Relaxed surfaces of PbGa2S4 (Fddd)

Miller indices refer to the conventional cell with roughly a = 12.2 Å, b = 20.4 Å, c = 20.7 Å. A slab's termination, or an adsorbate's site, needn't be the most stable one. Unless it was free, the lattice is the bulk crystal's, which may come from another functional.

A (001) slab (16 Ga, 8 Pb and 32 S atoms), relaxed in r2SCAN+rVV10 with the first 12 atoms held:
56
Lattice="11.8821 0 0 -5.6478 10.454 0 0 0 24.8229" pbc="T T F"
S 2.974 0.01 11.524
S 0.148 5.241 11.518
S 6.086 5.213 11.518
S 3.26 10.445 11.524
Pb 5.941 0 12.342
Pb 0 0 12.388
Pb -2.824 5.227 12.435
Pb 3.117 5.227 12.388
S -1.405 2.621 13.252
S 4.541 2.621 13.259
S 1.694 7.833 13.259
S 7.64 7.833 13.252
Pb 5.941 0 7.687
Pb -2.824 5.227 7.705
S 3.039 0.045 8.05
S 0.089 5.173 8.072
S 6.145 5.282 8.072
S 3.195 10.409 8.05
Ga 5.422 3.896 9.737
Ga 0.813 6.558 9.737
Ga 8.516 1.389 9.765
Ga 2.51 1.478 9.788
S 0.244 1.616 9.849
S 6.213 1.733 9.778
S 9.241 3.537 9.824
S 3.183 3.611 9.764
Ga -0.297 3.757 9.838
Ga 6.531 6.697 9.838
S 3.052 6.843 9.764
S -3.007 6.917 9.824
S 0.022 8.721 9.778
S 5.99 8.838 9.849
Ga 3.724 8.976 9.788
Ga -2.282 9.065 9.765
S 7.395 0.713 14.98
S 1.404 1.063 14.984
Ga 3.682 1.397 15.031
Ga 8.956 2.316 14.985
Ga 0.01 2.923 15.01
Ga 5.619 3.7 14.955
S 7.758 4.247 14.962
S 1.547 4.59 14.97
S 4.688 5.865 14.97
S -1.524 6.207 14.962
Ga 0.615 6.754 14.955
Ga 6.224 7.531 15.01
Ga -2.722 8.138 14.985
Ga 2.552 9.057 15.031
S 4.83 9.391 14.984
S -1.161 9.741 14.98
S 10.468 2.527 16.721
S 4.545 2.683 16.71
S 1.689 7.771 16.71
S -4.234 7.927 16.721
Pb 0 0 17.076
Pb 3.117 5.227 17.088

A (113) slab (32 Ga, 16 Pb and 64 S atoms), relaxed in r2SCAN+rVV10:
112
Lattice="11.8821 0 0 2.5307 18.7923 0 0 0 25.5857" pbc="T T F"
S 5.875 0.074 7.941
S 11.835 0.158 8.018
S 13.071 11.124 7.961
S 7.313 9.208 8.141
Pb 11.324 13.665 8.052
S 8.993 2.455 8.221
Pb 5.496 14.233 8.157
S 3.152 2.477 8.305
Ga 11.155 10.211 8.33
S 7.571 5.433 8.382
S 1.516 5.656 8.4
S 9.539 11.712 8.39
S 2.806 15.007 8.427
S 4.32 11.793 8.452
S 8.715 14.997 8.512
Ga 3.803 0.463 8.684
Ga 9.728 0.498 8.695
S 10.395 8.162 8.674
S 4.346 7.888 8.884
Ga 5.441 10.023 8.94
Pb 6.45 2.827 9.081
Pb 0.603 3.021 9.065
Ga 6.542 7.273 9.126
S 5.459 17.276 9.146
S 11.443 17.277 9.138
Ga 3.172 17.192 9.18
Ga 9.163 17.168 9.183
Ga 11.867 6.783 9.68
Ga 2.936 6.36 10.046
Pb 2.395 10.38 10.317
Ga 8.438 5.453 10.501
Pb 8.72 9.904 10.565
Ga 2.256 14.654 10.615
S 11.832 14.362 10.71
Ga 8.29 14.673 10.735
S 10.627 5.195 10.771
S 4.475 4.944 10.907
S 5.94 14.478 10.862
S 7.352 7.328 11.293
S 1.443 7.565 11.268
S 4.576 1.147 11.402
S 10.39 1.09 11.418
S 5.803 10.53 11.422
S 11.643 10.511 11.428
S 2.631 16.759 11.389
S 8.618 16.833 11.408
S 7.472 3.723 11.715
S 1.381 3.411 11.822
S 2.888 12.871 11.827
Ga 5.145 12.662 11.9
S 8.834 12.867 11.933
Ga 3.612 3.13 12.01
Ga 11.074 12.663 11.978
Pb 11.669 17.274 12.137
Pb 5.714 17.3 12.178
Ga 8.957 2.358 12.676
Ga 11.983 1.841 12.91
Pb 5.875 5.691 13.408
Pb 11.802 5.718 13.449
Ga 5.446 1.069 13.575
Ga 12.397 10.329 13.607
S 2.755 10.125 13.653
Ga 6.444 10.329 13.686
S 7.677 0.788 13.764
S 8.701 10.121 13.759
S 1.586 0.476 13.871
S 4.482 3.052 14.183
S 10.55 3.11 14.168
S 2.971 6.159 14.178
S 8.958 6.232 14.197
S 5.785 12.462 14.163
S 11.828 12.481 14.157
S 10.145 15.426 14.317
S 4.237 15.664 14.293
S 5.648 8.514 14.724
S 7.114 18.048 14.679
S 12.844 17.796 14.814
Ga 3.299 8.318 14.851
S 11.639 8.629 14.876
Ga 9.333 8.338 14.971
Pb 2.868 13.088 15.02
Ga 3.15 17.539 15.085
Pb 9.194 12.611 15.268
Ga 8.653 16.632 15.54
Ga 11.604 16.209 15.905
S 6.13 5.716 16.44
S 12.028 5.715 16.448
Ga 2.426 5.823 16.403
Ga 8.417 5.799 16.406
Pb 8.456 1.178 16.521
Pb 2.608 1.372 16.505
Ga 5.047 15.718 16.459
Ga 6.148 12.968 16.645
S 7.242 15.104 16.701
Ga 5.255 3.736 16.902
Ga 11.213 3.701 16.891
S 13.076 14.829 16.911
S 2.874 7.995 17.074
S 7.269 11.199 17.134
S 8.783 7.985 17.159
S 2.05 11.279 17.196
S 10.073 17.335 17.185
S 4.017 17.558 17.204
S 5.906 1.722 17.28
Ga 12.316 12.78 17.256
S 11.947 1.744 17.365
Pb 6.093 8.759 17.429
S 4.276 13.784 17.445
Pb 12.147 9.327 17.534
S 9.105 4.041 17.567
S 3.183 4.125 17.645
S 10.4 11.867 17.625

A (001) slab (16 Ga, 8 Pb and 32 S atoms), relaxed in r2SCAN+rVV10 with the first 12 atoms held:
56
Lattice="11.8821 0 0 -5.6478 10.454 0 0 0 24.8694" pbc="T T F"
S 8.913 0.014 11.564
S 0.143 5.217 11.571
S 6.091 5.237 11.571
S -2.679 10.44 11.564
Pb 0 0 12.435
Pb -2.824 5.227 12.388
Pb 3.117 5.227 12.435
Pb 5.941 0 12.481
S 4.522 2.606 13.299
S 10.459 2.606 13.305
S -4.224 7.848 13.305
S 1.712 7.848 13.299
Pb 0 0 7.715
Pb -2.824 5.227 7.794
S 8.982 0.002 8.112
S 0.094 5.232 8.101
S 6.141 5.222 8.101
S -2.748 10.452 8.112
Ga 3.569 1.422 9.825
Ga 9.426 1.385 9.839
S 5.837 1.603 9.796
S -0.15 1.698 9.84
S 2.926 3.559 9.843
Ga 6.381 3.744 9.847
Ga 0.7 3.84 9.795
Ga 5.535 6.614 9.795
Ga -0.147 6.71 9.847
S 3.308 6.895 9.843
S 6.384 8.756 9.84
S 0.398 8.851 9.796
Ga 2.665 9.032 9.825
Ga -3.191 9.069 9.839
S 8.74 3.538 9.905
S -2.505 6.916 9.905
Ga -0.343 3.755 14.948
Ga 6.577 6.699 14.948
S 1.559 0.68 15.013
Ga 9.389 1.471 14.959
S 1.777 4.275 15.017
S 7.499 4.544 15.003
S -1.264 5.91 15.003
S 4.457 6.179 15.017
Ga -3.155 8.983 14.959
S 4.675 9.774 15.013
S 7.269 0.952 15.053
Ga 3.104 2.448 15.134
Ga 5.943 2.785 15.137
Ga 0.292 7.669 15.137
Ga 3.13 8.006 15.134
S -1.034 9.502 15.053
S -1.411 2.614 16.698
S 7.645 7.84 16.698
S 4.52 2.624 16.84
S 1.714 7.83 16.84
Pb 0 0 17.098
Pb -2.824 5.227 17.089

A (011) slab (32 Ga, 16 Pb and 64 S atoms), relaxed in r2SCAN+rVV10 with the first 40 atoms held:
112
Lattice="12.1718 0 0 0 14.5396 0 0 0 28.0673" pbc="T T F"
Ga 5.605 0.937 11.419
Ga 9.61 8.207 11.419
Ga 12.157 0.328 12.02
Ga 3.058 7.598 12.02
Pb 3.043 3.762 12.171
Pb 9.129 3.828 12.236
Pb 0 11.032 12.171
Pb 6.086 11.098 12.236
Ga 6.071 7.262 12.387
Ga 9.143 14.532 12.387
Ga 11.691 6.653 12.988
Ga 3.524 13.923 12.988
S 1.703 6.286 13.337
S 1.34 13.556 13.337
S 4.554 1.388 13.416
S 10.663 1.389 13.406
S 4.552 8.658 13.406
S 10.66 8.658 13.416
S 7.561 6.091 13.588
S 7.654 13.361 13.588
S 10.697 5.214 14.479
S 4.518 12.483 14.479
S 1.509 2.629 14.627
S 7.618 2.619 14.628
S 1.534 9.898 14.627
S 7.597 9.888 14.628
S 4.383 4.965 14.677
S 10.832 12.235 14.677
Ga 6.567 4.621 15.05
Ga 8.648 11.891 15.05
Ga 0.015 4.03 15.667
Ga 3.028 11.299 15.667
Pb 0 0.214 15.838
Pb 6.086 0.214 15.838
Pb 3.043 7.483 15.838
Pb 9.129 7.483 15.838
Ga 3.028 3.668 16.009
Ga 0.015 10.937 16.009
Ga 8.648 3.076 16.626
Ga 6.567 10.346 16.626
S 10.277 5.606 7.128
S 4.938 12.875 7.128
S 1.645 2.355 7.331
S 7.802 2.554 7.347
S 4.797 4.831 7.334
S 1.398 9.624 7.331
S 7.413 9.824 7.347
S 10.418 12.101 7.334
Ga 3.025 3.868 8.183
Ga 0.018 11.138 8.183
Ga 9.235 4.099 8.318
Ga 5.98 11.369 8.318
Ga 6.24 3.594 8.616
Pb 11.982 6.955 8.609
Ga 8.975 10.864 8.616
Pb 3.233 14.225 8.609
Pb 9.002 0.25 8.733
Pb 6.213 7.52 8.733
Ga 0.565 2.786 9.287
Ga 2.477 10.056 9.287
S 10.524 2.649 9.64
S 4.691 9.919 9.64
S 1.614 4.829 9.715
S 1.429 12.099 9.715
S 4.69 2.379 9.815
S 7.629 4.975 9.81
S 10.524 9.649 9.815
S 7.586 12.245 9.81
S 1.528 1.475 10.898
S 1.515 8.744 10.898
S 4.589 6.228 10.987
S 10.616 6.18 11.015
S 4.598 13.45 11.015
S 10.626 13.498 10.987
S 7.79 1.327 11.081
S 7.424 8.597 11.081
S 10.848 2.713 16.995
S 7.604 5.071 17.026
S 4.367 9.983 16.995
S 7.611 12.341 17.026
S 1.506 5.048 17.062
S 1.537 12.318 17.062
S 4.494 2.531 17.255
S 10.721 9.801 17.255
S 4.711 6.516 18.004
S 10.503 13.786 18.004
S 7.664 1.684 18.282
S 10.534 6.338 18.275
S 7.55 8.954 18.282
S 4.68 13.607 18.275
S 1.387 1.179 18.522
S 1.656 8.449 18.522
Ga 3.594 1.012 18.772
Ga 11.621 8.282 18.772
Pb 0.376 3.721 19.403
Pb 2.667 10.99 19.403
Ga 9.246 0.554 19.462
Pb 5.368 4.172 19.485
Ga 5.968 7.824 19.462
Pb 9.847 11.441 19.485
Ga 6.141 0.08 19.722
Ga 3.122 6.989 19.659
Ga 9.074 7.35 19.722
Ga 12.093 14.259 19.659
S 2.78 4.95 20.516
S 0.263 12.22 20.516
S 4.667 1.476 20.714
S 7.324 6.474 20.715
S 10.548 8.746 20.714
S 7.891 13.744 20.715
S 10.915 1.346 20.758
S 4.3 8.616 20.758

A (012) slab (48 Ga, 24 Pb and 96 S atoms), relaxed in r2SCAN+rVV10 with the first 80 atoms held:
168
Lattice="12.1718 0 0 -6.0859 22.8876 0 0 0 29.043" pbc="T T F"
Ga 0.481 0.256 11.56
Ga 5.605 11.697 11.555
S 1.532 7.351 11.829
S 7.595 7.361 11.832
S 7.789 11.238 11.769
S -1.511 18.797 11.828
S 4.552 18.794 11.837
S 4.383 22.7 11.804
S 1.475 10.974 11.946
S -1.475 22.401 11.913
Pb 0 4.686 12.213
Pb 6.086 4.686 12.213
Pb 6.086 16.109 12.171
Pb 0 16.151 12.254
S 4.611 9.859 12.512
S -4.611 21.286 12.479
S 1.532 2.022 12.596
S 7.595 2.012 12.594
S -1.703 9.56 12.621
S -1.534 13.466 12.588
S 4.575 13.462 12.597
S 1.703 21.022 12.656
Ga 0.481 9.116 12.865
Ga -0.481 20.562 12.87
Ga 6.071 19.794 13.246
Ga 6.101 8.359 13.263
Ga 9.114 7.907 13.471
Ga 3.058 19.359 13.488
Ga 2.562 7.15 13.869
Ga -2.562 18.591 13.864
S 4.577 2.799 14.146
S 10.64 2.803 14.137
S 4.746 6.706 14.113
S 1.511 14.244 14.138
S 7.62 14.254 14.141
S -4.746 18.132 14.078
S -1.568 6.407 14.222
S 1.568 17.867 14.255
Pb 3.043 0.115 14.48
Pb -3.043 11.58 14.521
Pb 3.043 11.58 14.521
Pb 9.129 0.157 14.563
S 1.568 5.292 14.788
S -1.568 16.752 14.821
S 1.511 8.915 14.905
S 7.62 8.905 14.902
S 4.746 16.453 14.93
S -1.532 20.356 14.906
S 4.577 20.36 14.897
S 7.426 5.027 14.965
Ga 9.61 4.568 15.179
Ga 2.562 16.009 15.174
Ga 3.058 3.8 15.555
Ga -3.058 15.252 15.572
Ga 6.071 3.365 15.797
Ga 6.101 14.801 15.78
Ga -0.481 2.597 16.173
Ga 0.481 14.043 16.178
S 1.703 2.137 16.387
S 4.575 9.697 16.445
S -1.703 13.599 16.422
S -4.577 21.147 16.449
S 1.532 21.137 16.447
S -1.534 9.693 16.455
S 4.611 13.3 16.531
S 7.561 1.873 16.564
Pb 0 7.008 16.789
Pb 0 18.473 16.83
Pb 6.086 18.473 16.83
Pb 6.086 7.05 16.872
S 10.697 0.758 17.13
S 1.475 12.185 17.097
S 4.383 0.459 17.239
S 4.552 4.365 17.206
S 10.66 4.362 17.215
S 1.532 15.808 17.214
S 7.595 15.799 17.211
S 7.789 11.921 17.274
Ga 6.567 0.015 17.483
Ga 5.605 11.462 17.488
S 4.666 5.442 7.09
S 7.547 16.467 7.132
S 10.723 5.067 7.3
S 1.324 16.679 7.254
Pb -0.144 2.534 8.027
S 1.635 7.372 7.965
Pb 0.056 14.278 8.002
S 4.344 18.736 7.951
S -1.004 19.745 8.099
Ga 6.104 17.489 8.45
Ga 3.077 5.687 8.582
Ga -0.122 6.292 8.64
S 6.245 8.595 8.631
Ga 5.925 6.349 8.737
Ga -0.072 17.877 8.678
Ga 2.928 17.152 8.807
Ga -3.649 16.154 9.127
Ga 9.506 4.933 9.259
S 7.343 4.651 9.382
S 7.603 0.375 9.517
S 1.451 0.529 9.493
S 1.549 4.125 9.464
S 4.68 11.909 9.486
S -1.498 12.014 9.484
S 4.481 15.679 9.54
S -1.388 16.07 9.453
Pb 3.641 8.998 9.944
Pb 8.564 9.155 9.947
Pb -2.877 20.354 9.883
Pb 2.921 20.584 10.097
S 10.47 3.005 10.22
S 7.61 14.38 10.212
S -4.662 17.95 10.229
S 4.74 2.689 10.256
S -1.529 6.606 10.36
S 1.414 14.11 10.38
S 1.527 18.059 10.387
S 4.303 6.297 10.462
Ga 3.691 13.678 10.451
Ga 2.6 2.217 10.568
Ga 9.033 1.381 10.935
Ga -3.021 12.953 10.915
Ga 6.073 1.037 11.098
Ga -0.036 12.417 11.199
Ga 0.007 10.697 17.938
Ga 6.067 22.069 17.952
Ga 9.251 10.321 18.144
Ga -3.116 21.799 18.094
Ga 3.469 9.5 18.459
Ga 2.584 20.925 18.471
S 1.765 5.41 18.575
S 4.301 16.868 18.603
S 7.566 5.114 18.72
S -1.51 16.556 18.688
S 7.752 8.735 18.845
S 1.338 9.01 18.751
S -1.701 20.142 18.813
S 4.718 20.436 18.784
Pb 9.463 2.589 19.015
Pb -3.499 13.994 19.067
Pb 3.603 14.232 19.078
Pb 2.214 2.641 19.199
S 4.621 11.184 19.541
S -1.509 11.317 19.546
S 1.479 22.63 19.546
S -1.296 7.091 19.612
S 4.519 7.591 19.61
S 1.546 19.023 19.609
S -4.603 22.664 19.562
S -4.827 18.487 19.67
Ga 8.719 6.805 19.794
Ga -2.662 18.223 19.785
S -0.328 3.158 20.34
Ga 0.107 5.393 20.262
Ga 5.95 16.77 20.317
Ga 6.151 5.467 20.438
S 6.265 14.53 20.371
Ga -0.091 16.9 20.396
Ga 2.97 6.008 20.46
Ga 3.097 17.478 20.499
Pb -0.17 20.633 21.011
S 4.42 4.357 21.121
Pb 6.213 9.188 21.051
S 1.648 15.794 21.091
S -1.436 18.101 21.744
S 7.519 6.675 21.762
S 1.36 6.244 21.939
S 4.702 17.692 21.974
